Relaxed point defects in NiGe2 (Cmce)

Each is one defect in a periodic cell, named by the atoms that it adds and removes. Nearby atoms may have rearranged, and its site needn't be the most stable one. Unless it was free, the lattice is the bulk crystal's, which may come from another functional.

One interstitial Be atom (BeGe48Ni24), relaxed in r2SCAN with the lattice free:
73
Lattice="-10.838 0 0 5.419 8.6405 5.7595 21.676 17.2851 -0.006" pbc="T T T"
Ni 1.279 5.731 0
Ni 4.193 8.66 -0.002
Ni 17.532 14.407 0.011
Ni 20.451 17.27 -0.006
Ge -0.001 3.767 0.892
Ge 5.43 6.649 0.895
Ge 10.879 9.475 0.93
Ge 5.403 12.402 0.894
Ge 10.882 15.299 0.89
Ge 16.278 18.17 0.883
Ge -2.68 4.27 1.434
Ge 2.727 4.263 1.424
Ge -2.694 7.124 1.421
Ge 2.743 7.153 1.426
Ge 2.71 10.047 1.419
Ge 13.534 12.905 1.428
Ge 8.152 15.837 1.43
Ge 13.573 15.782 1.417
Ge 13.571 18.68 1.392
Ge 18.999 18.691 1.428
Ge 8.079 9.875 1.575
Ge 8.184 13.064 1.607
Ge -5.379 3.762 1.957
Ge 0.012 6.652 1.951
Ge 5.399 9.495 1.999
Ge 10.88 12.441 2.03
Ge 16.28 15.262 1.964
Ge 10.848 18.171 1.965
Ni 15.048 17.224 2.837
Ni 12.106 20.139 2.847
Ni 4.21 5.744 2.853
Ni -4.135 5.771 2.874
Ni -1.209 8.642 2.894
Ni 1.284 8.616 2.872
Ni 4.186 11.502 2.852
Ni 6.687 11.532 2.893
Ni 9.629 14.448 2.904
Ni 12.115 14.404 2.887
Ni 17.534 17.268 2.854
Ni 20.443 20.169 2.888
Ge 16.299 19.23 3.711
Ge 21.656 22.177 3.742
Ge 5.431 7.735 3.795
Ge 0.04 10.625 3.789
Ge 5.429 13.501 3.776
Ge 10.861 16.409 3.776
Ge 13.603 18.608 4.134
Ge 13.498 21.797 4.165
Ge -2.676 7.233 4.321
Ge 2.725 7.263 4.326
Ge 2.739 10.117 4.312
Ge 8.146 10.124 4.323
Ge 2.742 12.981 4.312
Ge 8.152 12.991 4.348
Ge 13.571 15.835 4.31
Ge 8.154 15.889 4.324
Ge 18.953 18.766 4.312
Ge 18.967 21.625 4.322
Ge 10.822 19.269 4.846
Ge 16.298 22.197 4.81
Ge 0.011 7.737 4.852
Ge 5.418 10.619 4.855
Ge 10.859 13.502 4.857
Ge 5.463 16.372 4.85
Ni -4.14 8.655 5.746
Ni 4.194 14.402 5.746
Ni 12.113 17.264 5.729
Ni 13.049 20.156 5.75
Be 15.196 20.156 5.75
Ni 17.391 20.156 5.75
Ni 20.45 23.012 5.743
Ni -1.215 11.514 5.753
Ni 1.287 11.514 5.753
